Relaxed structures: amorphous SiO2/HfO2 with an oxide layer of 75% Tm and 25% Pa

Each slab has the added oxide between SiO2 below and HfO2 above. Learned potentials melted, quenched and relaxed it. DFT then relaxed only its middle, for up to 12 steps.

A slab (Hf24O110Pa2Si24Tm6), relaxed in r2SCAN:
166
Lattice="10.5 0 0 0 10.5 0 0 0 29" pbc="T T F"
O 3.003 5.303 5.08
O 2.218 7.992 5.114
O 0.328 6.162 5.313
O 0.389 10.054 5.351
O 3.007 0.001 5.643
O 3.948 2.685 5.634
Si 1.937 6.441 5.618
O 8.006 0.011 5.771
O 9.13 8.247 5.839
Si 4.059 4.326 5.926
O 5.602 4.932 5.86
Si 1.809 9.397 5.876
O 8.254 5.712 6.078
Si 9.46 9.825 6.134
Si 9.542 6.713 6.191
Si 3.913 1.186 6.353
O 5.473 0.71 6.509
Si 6.841 5.403 6.858
Si 6.946 0.243 7.015
O 2.064 6.485 7.244
O 3.537 4.511 7.407
O 1.465 8.93 7.439
O 9.767 10.467 7.624
O 6.519 6.773 7.681
O 10.076 6.903 7.718
O 3.166 1.264 7.798
O 7.048 4.171 7.913
O 6.835 9.361 7.885
O 7.665 1.368 7.966
Si 1.074 7.456 8.079
O 5.276 2.377 8.365
Si 9.141 1.09 8.64
Si 6.793 7.977 8.74
O 10.055 2.446 8.876
Si 6.178 3.501 9.038
Si 4.027 1.657 9.097
Si 3.63 4.424 9.065
O 5.176 4.668 9.527
O 5.351 8.359 9.577
O 3.208 2.943 9.685
O 1.104 7.367 9.67
O 2.819 5.557 9.833
O 4.649 0.445 9.98
O 0.434 4.692 10.032
O 7.809 7.626 9.962
O 8.722 0.728 10.201
O 6.879 2.751 10.246
Si 0.009 3.168 10.316
Si 1.39 5.96 10.443
Si 5.014 9.496 10.726
Si 8.079 2.013 10.984
O 9.149 3.184 11.208
O 0.999 2.348 11.325
Si 7.106 7.697 11.461
O 6 6.516 11.565
O 6.518 9.261 11.566
O 3.965 9.409 11.905
O 1.19 6.326 11.994
O 4.075 4.547 12.125
O 7.431 1.529 12.395
Si 5.444 5.255 12.411
O 6.767 4.184 12.538
O 7.995 7.591 12.813
Si 1.129 2.398 12.975
Si 6.656 2.722 13.257
O 1.431 3.984 13.409
O 2.515 1.746 13.473
O 5.135 2.389 13.68
O 10.31 2.019 13.814
Tm 3.755 10.473 13.753
O 9.296 4.934 13.926
O 9.82 9.43 13.899
Pa 7.74 9.756 13.914
O 5.377 5.596 14.018
Pa 0.619 5.883 13.991
Tm 3.568 3.95 14.095
O 5.983 10.493 14.058
O 2.063 9.228 14.366
Tm 7.406 5.845 14.496
O 7.448 2.688 14.666
O 2.583 6.035 14.731
Si 0.546 9.309 14.948
O 4.425 8.674 15.002
Tm 9.438 3.196 15.331
O 6.972 7.826 15.3
O 0.565 7.729 15.516
Tm 5.659 1.961 15.825
Hf 2.77 7.75 15.81
O 7.82 10.489 15.905
O 4.142 0.549 16.021
O 0.427 4.713 15.988
Si 5.552 8.1 16.021
O 0.505 10.446 16.069
O 4.455 3.674 16.162
O 7.908 4.726 16.286
O 4.563 6.922 16.564
O 5.872 9.005 17.375
O 2.505 9.095 17.508
O 2.314 6.579 17.632
Tm 4.102 5.09 17.747
O 9.364 1.321 17.789
O 6.004 1.133 17.862
Hf 0.666 5.367 17.866
O 9.452 6.588 17.87
Hf 7.771 10.301 17.904
Hf 4.094 10.421 17.89
O 2.437 1.146 18.015
O 9.494 9.271 17.957
Hf 0.685 10.46 18.033
Hf 7.947 5.205 18.195
O 6.112 5.99 18.196
O 2.066 4.05 18.447
O 9.795 4.083 18.613
O 4.438 3.507 19.218
O 7.455 3.501 19.187
Hf 5.887 7.6 19.394
Hf 2.494 7.767 19.364
Hf 9.478 7.857 19.429
O 7.53 8.833 19.372
O 4.255 8.878 19.389
Hf 5.93 2.278 19.52
Hf 9.29 2.381 19.451
Hf 2.62 2.473 19.454
O 0.853 9.024 19.555
O 0.653 1.434 19.82
O 0.74 6.435 19.83
O 4.215 1.045 19.883
O 7.726 1.028 19.889
O 4.094 6.389 19.868
O 7.857 6.407 19.961
O 2.459 7.548 21.542
O 9.466 7.549 21.54
O 5.962 7.552 21.541
O 2.459 2.301 21.559
O 5.956 2.301 21.555
O 9.457 2.303 21.556
O 2.462 5.019 21.742
O 5.961 5.022 21.734
O 9.461 5.021 21.74
O 2.46 10.274 21.746
O 9.462 10.275 21.744
O 5.959 10.275 21.75
Hf 0.711 0.89 22.038
Hf 4.21 0.89 22.042
Hf 7.711 0.89 22.039
Hf 0.712 6.136 22.022
Hf 4.211 6.138 22.021
Hf 7.711 6.139 22.02
Hf 2.461 3.554 23.14
Hf 5.96 3.557 23.136
Hf 9.459 3.555 23.138
Hf 2.46 8.797 23.13
Hf 5.961 8.799 23.132
Hf 9.463 8.798 23.128
O 0.706 2.256 23.513
O 4.212 2.259 23.516
O 7.708 2.261 23.511
O 0.71 7.5 23.498
O 4.214 7.505 23.493
O 7.713 7.506 23.493
O 0.711 4.699 23.556
O 4.212 4.703 23.556
O 7.708 4.705 23.554
O 0.711 9.943 23.56
O 4.207 9.946 23.565
O 7.714 9.947 23.56

A slab (Hf24O110Pa2Si24Tm6), relaxed in r2SCAN:
166
Lattice="10.5 0 0 0 10.5 0 0 0 29" pbc="T T F"
O 5.545 3.432 5.123
O 0.218 3.483 5.118
O 7.656 1.917 5.192
O 2.867 2.865 5.157
O 0.972 0.906 5.255
O 0.403 8.743 5.312
O 8.999 10.304 5.311
O 10.279 6.094 5.429
O 8.203 4.44 5.528
Si 1.363 2.436 5.645
Si 7.058 3.302 5.74
O 2.228 7.192 5.841
Si 0.024 10.211 5.833
Si 9.795 4.607 5.879
Si 4.264 2.882 6.003
Si 7.805 0.562 6.057
Si 0.621 7.326 6.052
O 6.435 10.212 6.052
O 4.045 9.175 6.302
O 4.459 1.349 6.531
Si 5.028 10.358 6.835
Si 3.308 7.849 6.85
O 4.31 6.599 7.14
O 1.403 2.57 7.267
O 6.815 3.069 7.311
O 4.238 3.925 7.26
O 10.083 4.404 7.49
O 0.079 10.281 7.471
O 8.265 0.832 7.602
O 0.199 7.421 7.636
O 2.075 5.135 7.672
Si 3.682 5.298 7.894
Si 1.043 3.939 8.066
O 2.537 8.238 8.239
O 5.268 10.115 8.414
Si 9.358 0.05 8.523
Si 7.41 2.582 8.731
Si 1.147 7.772 8.933
O 8.444 9.252 9.002
O 6.33 7.463 9.118
O 8.628 3.11 9.449
O 4.347 5.454 9.365
O 6.339 1.685 9.515
O 0.972 3.925 9.68
Si 5.531 0.332 9.829
O 10.039 0.737 9.795
O 1.379 6.502 9.903
Si 7.322 8.485 9.909
O 0.592 8.909 9.935
O 9.44 5.689 10.125
Si 5.5 6.361 10.09
Si 0.472 5.281 10.451
O 4.213 0.735 10.64
O 6.725 5.345 10.555
O 6.412 9.69 10.631
Si 0.317 10.231 10.829
Si 8.155 5.897 11.081
O 7.956 7.568 11.124
O 4.905 7.188 11.301
O 1.707 0.334 11.358
Si 3.203 0.62 11.914
O 9.776 10.004 12.021
O 0.646 5.096 12.052
O 8.557 5.207 12.506
Tm 5.422 8.49 12.794
O 3.182 1.887 12.926
O 3.829 9.952 12.859
Si 10.011 4.92 13.213
O 7.326 9.499 13.292
Si 8.973 9.569 13.354
O 10.442 3.53 13.983
O 3.254 4.931 14.014
O 9.568 8.243 13.984
O 5.211 6.948 14.244
Tm 2.109 3.165 14.378
O 9.033 0.331 14.464
O 10.049 5.824 14.547
O 6 1.611 14.644
Tm 3.959 0.712 14.744
Si 4.425 5.625 14.816
O 1.798 0.91 15.013
O 5.686 4.647 15.222
O 5.265 9.557 15.198
Hf 7.083 10.464 15.226
O 8.374 3.059 15.94
Hf 9.653 7.541 15.876
O 3.796 2.578 15.985
Pa 0.076 0.799 16.137
Hf 9.853 4.434 16.13
O 7.812 8.796 16.127
O 3.877 6.267 16.245
Pa 6.264 2.962 16.298
Tm 5.54 7.773 16.326
O 0.146 9.297 16.254
O 1.044 3.082 16.472
O 8.397 5.963 16.469
O 0.792 6.081 16.65
O 6.809 0.844 17.087
Hf 2.743 2.522 17.818
Hf 2.404 6.276 17.768
O 1.506 0.706 17.871
O 9.454 0.752 17.984
O 4.212 8.237 18.006
O 3.983 0.88 18.107
O 6.728 7.522 18.079
O 6.361 4.093 18.178
O 3.373 4.415 18.229
O 9.466 4.429 18.172
O 9.372 7.677 18.185
O 1.648 8.088 18.229
Tm 8.104 9.499 18.277
Hf 8.036 5.965 18.555
Hf 2.801 9.7 18.638
O 1.353 2.709 19.407
O 1.243 5.928 19.464
Tm 5.424 0.827 19.69
Hf 0.09 0.915 19.682
Hf 4.985 4.576 19.662
Hf 0.218 7.873 19.707
Hf 5.447 7.852 19.695
O 6.585 9.565 19.698
Hf 0.107 4.255 19.787
O 6.509 5.999 19.958
O 1.363 9.761 20.037
O 4.338 2.711 20.122
O 3.979 6.298 20.088
O 9.375 9.611 20.115
O 9.293 6.126 20.212
O 4.076 9.632 20.206
O 9.405 2.564 20.257
O 5.247 0.898 21.835
O 10.498 0.899 21.837
O 0 4.4 21.838
O 5.249 4.4 21.838
O 5.249 7.898 21.838
O 10.499 7.899 21.837
O 2.72 0.897 22.032
O 7.971 0.896 22.031
O 2.72 4.395 22.032
O 7.971 4.396 22.033
O 2.721 7.894 22.033
O 7.97 7.896 22.033
Hf 3.834 2.645 22.32
Hf 9.086 2.645 22.321
Hf 3.835 6.146 22.322
Hf 9.085 6.147 22.321
Hf 3.834 9.646 22.32
Hf 9.084 9.646 22.32
Hf 1.248 0.894 23.421
Hf 6.498 0.894 23.421
Hf 1.248 4.394 23.423
Hf 6.499 4.394 23.422
Hf 1.249 7.893 23.422
Hf 6.499 7.894 23.421
O 2.394 2.644 23.846
O 5.203 2.648 23.793
O 7.644 2.644 23.845
O 10.452 2.648 23.795
O 2.393 6.142 23.845
O 5.202 6.148 23.796
O 7.643 6.144 23.845
O 10.452 6.15 23.797
O 2.394 9.644 23.843
O 5.202 9.649 23.794
O 7.644 9.644 23.843
O 10.453 9.648 23.794

A slab (Hf24O110Pa2Si24Tm6), relaxed in r2SCAN:
166
Lattice="10.5 0 0 0 10.5 0 0 0 29" pbc="T T F"
O 1.528 5.65 5.125
O 10.086 7.745 5.224
O 2.357 2.89 5.326
O 7.409 8.107 5.312
O 4.692 8.739 5.265
O 2.846 0.21 5.373
O 0.362 1.265 5.4
O 3.949 4.829 5.749
O 2.122 8.178 5.744
Si 0.961 7.053 5.806
O 8.904 10.155 5.793
Si 1.901 1.433 5.888
Si 2.369 4.428 5.879
Si 8.849 8.543 5.945
O 8.444 2.309 6.025
O 6.804 4.389 6.038
Si 3.306 9.261 5.972
Si 5.981 8.136 6.076
Si 9.491 1.085 6.245
Si 5.364 5.053 6.519
O 5.612 6.641 6.559
Si 8.04 3.655 6.849
O 9.398 4.539 7.1
O 1.598 4.3 7.335
O 0.579 6.617 7.323
O 6.166 9.104 7.383
O 1.927 1.31 7.521
O 8.875 8.168 7.519
O 3.611 9.394 7.571
O 9.86 1.13 7.832
Si 0.256 5.11 7.838
O 5.057 4.369 7.95
O 7.438 3.297 8.326
Si 4.966 9.235 8.462
Si 0.757 1.27 8.637
Si 6.104 3.876 9.102
Si 8.854 8.164 9.127
O 5.386 0.107 9.162
O 0.14 4.951 9.442
O 4.599 8.096 9.543
O 1.215 0.015 9.619
O 10.288 7.589 9.579
O 7.733 7.154 9.71
O 0.522 2.411 9.751
O 5.555 2.65 9.918
O 8.724 9.572 9.938
O 3.379 1.41 10.15
O 6.262 5.116 10.139
Si 4.995 1.205 10.285
O 2.17 7.406 10.508
Si 2.335 0.384 10.778
Si 3.592 8.097 10.811
Si 7.339 6.073 10.871
Si 0.633 7.583 10.937
Si 10.179 4.915 10.981
O 8.582 4.993 11.13
Si 0.253 2.042 11.319
O 3.115 9.581 11.308
Si 9.276 9.876 11.443
O 9.518 1.005 11.528
O 5.45 0.701 11.699
O 0.283 6.206 11.766
O 0.116 8.919 11.761
O 1.53 1.243 11.93
O 10.461 3.55 11.898
O 4.407 7.297 11.937
O 7.139 6.671 12.342
O 7.098 2.965 12.453
O 8.213 9.584 12.606
Tm 6.795 0.908 13.237
Si 4.434 7.747 13.488
Pa 8.113 3.946 13.725
O 5.478 8.986 13.691
O 2.903 7.986 13.937
Tm 7.483 8.086 13.985
O 8.376 2.03 14.521
O 5.007 6.663 14.598
O 5.259 1.394 14.791
O 8.42 5.998 14.799
O 6.428 4.077 14.969
O 7.393 10.162 15.013
O 0.331 0.811 15.102
O 3.205 4.615 15.19
Tm 1.438 9.268 15.334
O 0.066 3.483 15.434
O 2.6 2.026 15.556
O 1.228 7.065 15.59
Hf 3.143 6.515 15.68
Tm 5.245 9.933 15.688
Si 1.012 2.167 15.759
Hf 8.893 0.51 15.934
Pa 4.512 3.097 15.916
Tm 10.274 5.636 16.041
O 9.896 9.074 16.034
Tm 6.664 5.862 16.215
O 3.397 8.737 16.236
O 6.548 8.162 16.287
O 5.001 4.878 17.212
O 0.779 1.942 17.389
O 8.521 4.734 17.43
O 8.577 1.886 17.512
O 5.247 2.091 17.648
O 1.002 4.626 17.59
O 1.432 9.896 17.601
O 3.048 6.564 17.734
O 8.3 9.955 17.722
O 4.938 9.963 17.839
O 9.993 6.713 17.883
Hf 9.951 3.394 18.085
Hf 10.115 8.67 18.084
O 6.695 6.578 18.194
Hf 3.128 8.616 18.249
Hf 6.622 8.617 18.287
Hf 4.913 5.751 19.116
Hf 1.432 5.87 19.116
O 4.827 7.787 19.133
O 1.364 7.873 19.099
Hf 1.396 0.94 19.168
Hf 4.681 0.967 19.209
O 2.998 2.029 19.171
Hf 8.352 5.973 19.214
O 8.383 7.996 19.219
Hf 8.512 0.788 19.275
O 10.12 2.108 19.627
O 10.088 4.839 19.737
O 3.093 10.083 19.741
O 10.116 10.078 19.675
O 6.642 10.399 19.723
O 6.632 4.812 19.822
O 3.131 4.976 19.78
O 1.367 0.836 21.409
O 4.868 0.834 21.411
O 8.37 0.837 21.41
O 1.37 6.084 21.408
O 4.869 6.084 21.405
O 8.368 6.087 21.408
O 1.373 3.558 21.604
O 4.871 3.558 21.605
O 8.371 3.559 21.604
O 1.375 8.809 21.606
O 4.871 8.808 21.606
O 8.371 8.81 21.605
Hf 3.122 4.673 21.892
Hf 6.621 4.673 21.892
Hf 10.122 4.673 21.89
Hf 3.124 9.923 21.896
Hf 6.621 9.923 21.895
Hf 10.123 9.923 21.893
Hf 1.371 2.086 22.993
Hf 4.871 2.087 22.995
Hf 8.372 2.087 22.993
Hf 1.372 7.336 22.992
Hf 4.871 7.335 22.992
Hf 8.37 7.337 22.992
O 3.119 0.795 23.365
O 6.621 0.794 23.365
O 10.121 0.791 23.365
O 3.122 3.236 23.422
O 6.622 3.235 23.419
O 10.121 3.232 23.416
O 3.123 6.044 23.362
O 6.619 6.043 23.362
O 10.12 6.041 23.363
O 3.122 8.485 23.424
O 6.621 8.484 23.421
O 10.122 8.481 23.416

A slab (Hf24O110Pa2Si24Tm6), relaxed in r2SCAN:
166
Lattice="10.5 0 0 0 10.5 0 0 0 29" pbc="T T F"
O 2.196 9.582 5.037
O 3.457 1.497 5.177
O 4.907 9.695 5.196
O 2.229 6.995 5.322
O 3.56 4.339 5.42
O 10.252 8.343 5.553
Si 3.481 10.419 5.608
Si 1.383 8.343 5.756
O 7.583 8.795 5.807
Si 3.714 2.834 6.106
Si 2.72 5.62 6.086
O 10.402 2.577 6.317
Si 6.082 9.27 6.272
O 9.355 0.16 6.392
O 1.267 4.969 6.407
Si 9.071 9.065 6.463
O 5.261 2.635 6.627
O 6.335 0.138 7.088
Si 0.986 3.529 7.081
O 5.471 8.047 7.136
Si 9.438 1.567 7.173
O 2.467 2.821 7.203
O 3.37 10.364 7.248
O 7.912 2.169 7.326
O 3.667 6.087 7.333
Si 6.341 1.71 7.443
O 1.453 8.596 7.362
Si 4.519 7.212 8.145
O 9.073 8.654 8.052
Si 2.511 9.425 8.266
O 0.241 3.894 8.454
O 10.253 1.353 8.567
O 9.43 6.233 8.793
O 3.45 8.221 8.856
O 5.831 1.697 8.992
O 5.442 6.504 9.235
Si 9.302 7.744 9.349
Si 10 4.866 9.478
O 1.753 10.219 9.47
Si 0.584 0.979 9.884
O 4.987 4.005 9.852
O 8.749 4.072 10.083
Si 5.59 2.588 10.299
O 8.028 8.095 10.292
O 0.114 7.848 10.39
Si 5.257 5.49 10.495
O 1.612 1.903 10.638
O 0.468 5.289 10.712
O 9.945 0.467 10.934
O 6.926 2.735 11.181
O 6.706 5.356 11.25
Si 7.751 4.118 11.346
O 4.596 1.88 11.399
O 4.07 5.948 11.425
Tm 2.898 0.39 11.536
Si 0.129 6.634 11.548
Si 8.201 7.986 11.908
O 9.104 6.631 12.129
O 4.008 9.204 12.384
O 9.141 9.161 12.496
Si 10.128 10.411 12.461
O 8.524 4.072 12.733
Tm 3.237 7.294 12.725
O 6.867 8.094 12.725
O 1.234 10.329 12.706
O 1.115 6.727 12.811
Si 4.854 1.766 13.083
O 5.851 0.546 13.227
O 3.279 1.528 13.444
O 9.718 0.702 13.85
Hf 5.551 9.135 13.777
O 5.469 3.036 13.858
O 4.786 7.245 14.125
Si 9.093 3.957 14.224
Tm 1.264 1.648 14.348
O 0.059 3.367 14.26
O 10.386 8.444 14.609
O 9.18 5.442 14.976
O 2.471 7.556 14.971
O 7.909 3.243 15.114
Pa 0.609 6.643 15.238
Si 6.275 3.165 15.279
O 7.121 9.798 15.382
O 2.284 4.974 15.525
O 4.481 9.923 15.456
Pa 9.241 9.829 15.68
O 5.843 4.641 15.772
Tm 4.234 6.095 15.789
O 1.099 0.052 15.854
O 6.016 1.939 16.314
O 1.689 2.496 16.433
Tm 2.733 9.159 16.424
Tm 7.572 5.854 16.502
O 8.902 7.639 16.532
O 5.938 7.15 16.613
O 9.253 1.353 16.711
Hf 5.806 0.014 16.839
Si 2.053 4.028 16.849
O 1.028 7.76 17.087
O 0.866 4.84 17.639
Hf 0.76 1.002 17.668
O 3.52 7.058 17.699
O 3.413 4.082 17.751
O 4.398 9.317 17.909
O 10.051 9.778 17.888
O 7.491 4.201 17.951
O 7.108 9.312 18.042
Hf 8.662 2.6 18.195
O 2.42 0.324 18.413
Hf 5.514 7.609 18.468
Hf 9.197 8 18.542
O 0.086 2.609 18.704
O 7.519 6.697 18.763
Hf 1.865 7.231 18.878
O 5.447 0.739 19.1
O 10.392 6.592 19.308
O 8.119 1.361 19.486
O 5.194 5.915 19.523
Hf 3.79 4.364 19.725
Hf 0.468 4.484 19.704
Hf 3.831 10.204 19.707
Hf 7.055 4.942 19.808
Hf 7.152 10.241 19.862
O 2.244 5.688 19.955
O 8.954 3.993 20.099
O 2.373 8.676 20.097
O 5.477 8.838 20.239
O 8.705 8.889 20.237
O 2.091 3.296 20.275
O 5.601 3.542 20.252
O 0.276 4.767 21.905
O 3.775 4.766 21.907
O 7.277 4.768 21.906
O 0.275 10.016 21.887
O 3.772 10.014 21.887
O 7.274 10.015 21.889
O 0.277 2.244 22.096
O 3.78 2.242 22.096
O 7.279 2.244 22.097
O 0.276 7.489 22.088
O 3.777 7.49 22.09
O 7.276 7.489 22.089
Hf 2.029 3.358 22.392
Hf 5.528 3.358 22.393
Hf 9.027 3.36 22.392
Hf 2.027 8.607 22.372
Hf 5.527 8.606 22.372
Hf 9.027 8.605 22.372
Hf 0.278 0.769 23.475
Hf 3.778 0.768 23.475
Hf 7.278 0.769 23.476
Hf 0.276 6.025 23.485
Hf 3.776 6.027 23.486
Hf 7.276 6.026 23.486
O 2.028 9.981 23.84
O 5.525 9.98 23.839
O 9.03 9.979 23.84
O 2.028 1.919 23.912
O 5.53 1.919 23.914
O 9.028 1.918 23.914
O 2.025 4.734 23.861
O 5.526 4.734 23.86
O 9.025 4.734 23.861
O 2.026 7.175 23.905
O 5.526 7.176 23.907
O 9.026 7.175 23.907

A slab (Hf24O110Pa2Si24Tm6), relaxed in r2SCAN:
166
Lattice="10.5 0 0 0 10.5 0 0 0 29" pbc="T T F"
O 2.8 1.732 5.134
O 3.78 4.45 5.227
O 2.109 9.531 5.367
O 5.702 6.305 5.482
O 2.849 6.98 5.559
Si 3.501 2.99 5.916
Si 4.111 5.93 5.878
O 8.087 7.658 5.952
Si 2.239 0.499 6.065
Si 1.842 8.138 6.208
O 0.204 7.961 6.265
O 4.866 2.257 6.407
O 8.111 5.045 6.355
Si 7.133 6.383 6.354
O 0.777 1.049 6.492
O 9.102 10.183 6.47
Si 9.228 8.556 6.722
O 8.94 2.442 6.779
Si 9.775 1.052 7.079
O 2.535 3.349 7.181
O 3.264 0.193 7.346
Si 8.142 3.76 7.38
O 4.159 5.885 7.502
O 6.579 3.515 7.658
O 2.259 8.384 7.777
Si 5.511 2.351 7.881
O 6.653 6.576 7.897
O 4.837 8.443 7.911
Si 3.508 9.333 8.24
Si 5.133 6.892 8.345
O 8.918 8.432 8.313
O 6.283 1.079 8.526
O 9.939 0.973 8.699
Si 2.794 3.078 8.75
O 4.367 2.756 8.95
O 8.663 4.085 8.891
O 1.916 1.805 9.145
O 2.232 4.285 9.613
Si 0.553 1.305 9.795
Si 8.219 8.69 9.815
O 4.794 6.517 9.892
O 3.446 9.291 9.854
O 8.13 10.311 9.943
Si 7.009 0.935 9.987
O 6.753 8.157 10.115
Si 8.033 3.879 10.393
O 0.845 10.339 10.425
O 7.677 2.312 10.504
Tm 0.931 8.226 10.465
O 6.578 4.623 10.571
O 1.91 6.501 10.83
O 9.308 8.184 10.921
O 5.821 0.492 10.988
Si 2.321 5.009 11.039
Si 5.326 5.49 11.065
O 0.171 1.92 11.222
Tm 5.013 8.518 11.316
O 9.089 4.434 11.509
O 3.895 4.769 11.541
Si 0.482 0.336 12.045
O 1.287 4.345 12.155
O 5.638 6.398 12.351
O 1.012 9.074 12.418
Si 5.829 0.37 12.643
Si 10.202 4.626 12.69
O 9.592 0.221 12.808
O 4.351 10.19 12.754
O 1.805 0.823 12.884
O 3.452 7.704 12.859
O 6.794 9.605 12.894
O 5.983 1.827 13.28
Tm 8.815 8.897 13.258
O 10.114 6.118 13.354
Hf 2.681 9.438 13.52
Hf 4.181 5.993 13.846
Tm 1.82 2.677 13.933
O 10.156 3.591 13.927
O 3.459 4.114 14.168
O 10.291 8.262 14.777
O 3.363 1.52 14.914
O 5.779 5.006 14.937
Si 0.064 6.673 14.889
Pa 5.22 2.759 15.066
O 6.852 7.699 15.148
O 1.602 6.376 15.26
O 8.585 10.11 15.297
O 0.501 1.688 15.404
O 4.316 7.131 15.419
O 2.402 9.418 15.477
O 5.533 0.197 15.654
O 7.42 2.699 15.737
Pa 9.36 2.7 15.983
O 9.522 6.059 15.999
Hf 6.982 9.424 16.08
Tm 0.21 10.022 16.137
Hf 5.99 6.351 16.404
Hf 3.753 0.456 16.663
Tm 2.682 7.527 16.79
O 4.653 2.406 16.918
O 1.753 0.554 17.391
O 9.496 0.956 17.509
O 4.178 9.074 17.506
O 4.263 5.95 17.595
O 7.3 7.513 17.64
O 10.014 3.913 17.675
O 0.589 8.559 17.66
O 7.312 4.919 17.762
Hf 9.02 6.087 17.927
O 7.379 10.032 18.027
Si 8.429 0.625 18.683
O 0.441 6.101 18.724
O 3.713 0.813 18.817
Si 2.074 0.922 18.926
O 7.678 2.004 19.047
O 2.647 7.589 19.288
O 1.351 2.266 19.364
Hf 7.261 3.843 19.483
Hf 0.534 4.087 19.459
Hf 4.003 5.983 19.507
O 9.027 7.549 19.511
Hf 0.556 8.017 19.509
Hf 7.181 8.548 19.518
Hf 4.008 9.288 19.499
O 5.353 7.571 19.661
O 1.904 10.08 19.93
O 8.96 10.241 19.939
O 9.026 4.717 19.955
O 5.585 4.79 20.03
O 2.288 4.92 20.026
O 5.768 10.032 20.077
O 0.364 3.582 21.663
O 3.864 3.581 21.66
O 7.364 3.58 21.662
O 0.363 8.832 21.66
O 3.865 8.83 21.66
O 7.364 8.83 21.661
O 0.364 0.858 21.857
O 3.864 0.857 21.856
O 7.365 0.858 21.858
O 0.365 6.109 21.854
O 3.864 6.108 21.858
O 7.366 6.107 21.857
Hf 2.114 4.995 22.145
Hf 5.614 4.995 22.145
Hf 9.115 4.995 22.145
Hf 2.113 10.245 22.142
Hf 5.614 10.245 22.145
Hf 9.113 10.246 22.145
Hf 0.365 2.331 23.246
Hf 3.864 2.331 23.244
Hf 7.364 2.332 23.246
Hf 0.365 7.58 23.243
Hf 3.865 7.581 23.245
Hf 7.366 7.58 23.244
O 2.117 3.626 23.617
O 5.61 3.626 23.618
O 9.111 3.627 23.62
O 2.112 8.876 23.616
O 5.614 8.875 23.618
O 9.113 8.875 23.618
O 2.113 1.185 23.668
O 5.614 1.185 23.669
O 9.115 1.187 23.67
O 2.113 6.435 23.67
O 5.615 6.435 23.67
O 9.117 6.434 23.67
